Relaxed crystal structures

AgGe2P3 (Imm2), relaxed in r2SCAN+rVV10:
{"group": "Imm2", "cell": {"a": 3.81, "b": 11.576, "c": 5.633}, "sites": [["Ag", "2a", 0, 0, 0], ["Ge", "4d", 0, 0.3352, -0.002], ["P", "2b", 0, 0.5, 0.7764], ["P", "4d", 0, 0.1726, 0.7493]]}

AgSi2P3 (Imm2), relaxed in r2SCAN+rVV10:
{"group": "Imm2", "cell": {"a": 3.681, "b": 11.292, "c": 5.541}, "sites": [["Ag", "2a", 0, 0, 0], ["Si", "4d", 0, 0.3349, 0.0068], ["P", "2b", 0, 0.5, 0.7999], ["P", "4d", 0, 0.1788, 0.7499]]}

Ag6Sn3Ge4Si3P12 (R3), relaxed in r2SCAN+rVV10:
{"group": "R3", "cell": {"a": 14.67, "c": 9.004}, "sites": [["Ag", "9b", 0.8694, 0.935, 0.13], ["Ag", "9b", 0.129, 0.0627, 0.8669], ["Ge", "3a", 0, 0, 0.5762], ["Sn", "9b", 0.6071, 0.8027, 0.8], ["Ge", "9b", 0.0001, 0.7525, 0.4993], ["Si", "9b", 0.7511, 0.7498, 0.4971], ["P", "9b", 0.8445, 0.918, 0.4152], ["P", "9b", 0.6713, 0.8332, 0.0755], ["P", "9b", 0.2494, 1.0004, 0.7479], ["P", "9b", 0.2435, 0.2457, 0.7569]]}

Ag6Sn3Ge3Si4P12 (Cm), relaxed in r2SCAN+rVV10:
{"group": "Im", "cell": {"a": 8.983, "b": 14.676, "c": 8.966, "beta": 109.91}, "sites": [["Ag", "2a", 0.1955, 0, 0.1955], ["Ag", "2a", 0.8007, 0, 0.8046], ["Ag", "4b", 0.097, 0.9019, 0.9009], ["Ag", "4b", 0.898, 0.0968, 0.0958], ["Ge", "2a", 0.5769, 0, -0.0007], ["Sn", "2a", -0.0034, 0, 0.5888], ["Sn", "4b", 0.7015, 0.705, 0.7042], ["Si", "4b", 0.3752, 0.1225, 0.6247], ["Si", "4b", 0.621, 0.1235, 0.3727], ["Ge", "4b", 0.4985, 0.7514, -0.0003], ["P", "2a", 0.4945, 0, 0.2351], ["P", "2a", 0.2424, 0, 0.4938], ["P", "4b", 0.6272, 0.8762, 0.6274], ["P", "4b", 0.3756, 0.8849, 0.8768], ["P", "4b", 0.9952, 0.751, 0.7574], ["P", "4b", 0.7571, 0.2495, 0.9997], ["P", "4b", 0.8701, 0.121, 0.369]]}

Ag3SnGe3SiP6 (Fmm2), relaxed in r2SCAN+rVV10:
{"group": "Fmm2", "cell": {"a": 14.639, "b": 14.587, "c": 10.41}, "sites": [["Ag", "4a", 0, 0, 0.195], ["Ag", "4a", 0, 0, 0.8043], ["Ag", "16e", 0.0986, 0.097, -0.0026], ["Ge", "8d", 0.2896, 0, 0.2859], ["Sn", "8c", 0, 0.2943, 0.702], ["Si", "8b", 0.25, 0.25, 0.2491], ["Ge", "16e", 0.3722, 0.1248, -0.0028], ["P", "8d", 0.1316, 0, 0.3586], ["P", "8c", 0, 0.1233, 0.6296], ["P", "16e", 0.2446, 0.1192, 0.1309], ["P", "16e", 0.1232, 0.2438, 0.8704]]}

Ag3Pb2Si3P6 (I-43m), relaxed in r2SCAN+rVV10:
{"group": "I-43m", "cell": {"a": 10.456}, "sites": [["Ag", "12e", 0.1962, 0, 0], ["Si", "12d", 0.25, 0.5, 0], ["Pb", "8c", 0.2963, 0.2963, 0.2963], ["P", "24g", 0.1236, 0.1236, 0.3748]]}

Ag3SnGe3SiP6 (Cm), relaxed in r2SCAN+rVV10:
{"group": "Im", "cell": {"a": 8.963, "b": 14.687, "c": 8.96, "beta": 109.62}, "sites": [["Ag", "2a", 0.1955, 0, 0.1955], ["Ag", "2a", 0.802, 0, 0.8061], ["Ag", "4b", 0.0957, 0.9011, 0.9062], ["Ag", "4b", 0.9042, 0.0982, 0.1019], ["Sn", "2a", 0.5904, 0, 0.0062], ["Sn", "2a", -0.0009, 0, 0.5925], ["Ge", "4b", 0.7117, 0.7106, 0.7144], ["Ge", "4b", 0.3766, 0.1264, 0.6251], ["Si", "4b", 0.6242, 0.1254, 0.3812], ["Ge", "4b", 0.4976, 0.7508, 0.003], ["P", "2a", 0.4963, 0, 0.2549], ["P", "2a", 0.2405, 0, 0.4895], ["P", "4b", 0.6408, 0.8694, 0.6379], ["P", "4b", 0.3674, 0.8808, 0.8812], ["P", "4b", 0.9894, 0.7504, 0.7615], ["P", "4b", 0.753, 0.2445, 0.9883], ["P", "4b", 0.8721, 0.121, 0.3724]]}

Ag3SnGe3SiP6 (I222), relaxed in r2SCAN+rVV10:
{"group": "I222", "cell": {"a": 10.559, "b": 10.458, "c": 10.189}, "sites": [["Ag", "4e", 0.193, 0, 0], ["Ag", "4g", 0, 0.194, 0], ["Ag", "4i", 0, 0, 0.1939], ["Si", "4f", 0.2435, 0, 0.5], ["Ge", "4h", 0.5, 0.2595, 0], ["Sn", "4j", 0, 0.5, 0.247], ["Ge", "8k", 0.2866, 0.2865, 0.2865], ["P", "8k", 0.1297, 0.1224, 0.3581], ["P", "8k", 0.3571, 0.1368, 0.1199], ["P", "8k", 0.14, 0.3582, 0.1155]]}
